Relaxed surfaces of MoGa2 (P6222)

Miller indices refer to the conventional cell with roughly a = 4.8 Å, c = 6.7 Å. A slab's termination, or an adsorbate's site, needn't be the most stable one. Unless it was free, the lattice is the bulk crystal's, which may come from another functional.

A (0001) slab (12 Ga and 6 Mo atoms), relaxed in r2SCAN:
18
Lattice="4.8621 0 0 -2.4311 4.2107 0 0 0 25.7031" pbc="T T F"
Ga 1.081 1.001 7.17
Ga 1.322 3.687 7.168
Mo -1.085 2.556 7.55
Mo -0.224 3.992 9.362
Ga -0.153 1.224 9.573
Ga 2.149 2.628 9.583
Ga 3.396 0.528 11.708
Ga -1.405 3.393 11.701
Mo 0.966 1.986 11.848
Mo -0.99 1.986 13.86
Ga 1.441 0.528 14
Ga 1.38 3.393 14.008
Ga 0.128 1.224 16.135
Ga 2.688 2.628 16.125
Mo 0.199 3.992 16.346
Mo 1.06 2.556 18.159
Ga 3.756 1.001 18.539
Ga -1.347 3.687 18.541

A (10-10) slab (18 Ga and 9 Mo atoms), relaxed in r2SCAN with the first 9 atoms held:
27
Lattice="4.8621 0 0 0 6.6738 0 0 0 26.4937" pbc="T T F"
Mo 0 1.112 11.501
Ga 3.675 3.337 12.219
Ga 1.187 5.562 12.219
Ga 2.431 1.112 12.938
Mo 1.216 3.337 13.606
Mo 3.647 5.562 13.606
Ga 0 1.112 14.275
Ga 3.618 3.337 14.993
Ga 1.244 5.562 14.993
Mo 2.431 1.112 7.782
Ga 1.005 3.357 7.906
Ga 3.857 5.542 7.906
Ga 0 1.112 8.806
Mo 3.412 3.21 9.108
Mo 1.45 5.688 9.108
Ga 2.431 1.112 10.375
Ga 1.113 3.406 10.683
Ga 3.749 5.492 10.683
Mo 2.431 1.112 15.834
Ga 1.115 3.346 16.287
Ga 3.747 5.552 16.287
Ga 0 1.112 17.219
Mo 3.421 3.375 17.779
Mo 1.442 5.524 17.779
Ga 2.431 1.112 18.574
Ga 0.901 3.206 18.923
Ga 3.961 5.692 18.923

A (11-21) slab (30 Ga and 15 Mo atoms), relaxed in r2SCAN with the first 11 atoms held:
45
Lattice="8.2571 0 0 3.9626 7.2442 0 0 0 24.5325" pbc="T T F"
Ga 4.862 2.047 10.39
Ga 2.365 0.567 11.858
Mo 9.174 2.991 11.886
Ga 7.725 5.415 11.913
Ga 7.359 1.138 12.266
Mo 5.944 3.524 12.266
Ga 4.529 5.91 12.266
Mo 4.862 0.435 12.647
Ga 3.43 2.869 12.62
Ga 10.256 5.245 12.674
Ga 7.759 3.765 14.143
Ga 9.115 6.338 7.458
Ga 3.756 1.7 7.66
Ga 8.894 1.882 7.682
Ga 5.019 3.887 7.692
Mo 2.281 3.995 7.727
Ga 6.049 6.31 7.715
Mo 7.606 4.17 7.771
Ga 11.668 6.404 7.837
Mo 6.364 1.526 8.065
Mo 7.699 7.055 9.6
Ga 2.26 2.175 9.737
Ga 9.065 4.686 9.808
Mo 0.627 0.21 9.922
Ga 7.417 2.685 10.029
Mo 3.383 4.53 9.959
Ga 5.956 5.082 10.065
Ga 10.276 6.974 10.27
Ga 0.838 1.379 14.263
Ga 5.973 1.829 14.503
Ga 4.572 4.261 14.467
Mo 6.29 6.253 14.574
Mo 11.403 6.599 14.61
Ga 3.426 1.343 14.725
Ga 8.895 6.108 14.795
Mo 10.261 3.679 14.933
Mo 7.495 2.196 16.468
Ga 4.632 7.128 16.695
Mo 4.58 2.375 16.762
Ga 6.07 4.51 16.84
Ga 3.449 4.769 16.818
Mo 7.289 6.964 16.805
Ga 5.968 0.148 16.85
Ga 8.594 4.568 16.872
Ga 1.953 2.092 17.074

A (20-21) slab (36 Ga and 18 Mo atoms), relaxed in r2SCAN:
54
Lattice="4.8621 0 0 2.4311 13.9961 0 0 0 25.9576" pbc="T T F"
Ga 4.901 7.201 6.967
Ga 6.312 9.248 7.455
Mo 5.568 4.863 7.61
Ga 5.223 2.263 7.839
Ga 3.857 11.514 8.121
Ga 2.536 6.744 8.157
Ga 3.189 4.187 8.353
Mo 3.826 9.008 8.547
Mo 2.587 13.79 8.674
Ga 3.226 1.555 9.311
Mo 6.365 11.039 9.308
Mo 4.955 6.072 9.567
Ga 5.008 13.183 9.663
Ga 1.223 3.669 10.007
Ga 6.249 8.409 9.958
Mo 0.93 1.076 10.569
Ga 3.894 10.55 10.603
Ga 2.514 5.747 10.906
Mo 3.655 3.323 11.113
Ga 2.43 12.67 11.132
Ga 3.882 8.075 11.265
Ga 6.341 10.1 11.981
Ga 3.479 0.783 12.082
Ga 4.845 5.368 12.253
Mo 4.843 12.292 12.335
Ga 1.159 2.997 12.576
Mo 1.511 7.506 12.661
Mo 3.942 9.909 13.297
Ga 1.159 0.422 13.382
Mo 2.412 5.123 13.623
Ga 2.414 12.047 13.705
Ga 3.479 2.636 13.875
Ga 3.91 7.315 13.977
Ga 6.313 9.34 14.693
Mo 3.655 0.096 14.845
Ga 4.861 4.745 14.826
Ga 4.945 11.669 15.052
Mo 0.93 2.343 15.388
Ga 1.463 6.865 15.355
Ga 3.818 9.006 16
Ga 3.654 13.746 15.951
Ga 2.577 4.233 16.295
Mo 2.524 11.343 16.39
Ga 3.226 1.864 16.646
Mo 3.934 6.376 16.649
Mo 5.018 3.626 17.283
Mo 6.257 8.407 17.411
Ga 5.621 13.228 17.605
Ga 1.426 5.901 17.837
Ga 4.967 10.671 17.8
Ga 0.361 1.156 18.119
Mo 3.137 12.552 18.347
Ga 3.88 8.167 18.502
Ga 2.469 10.214 18.991
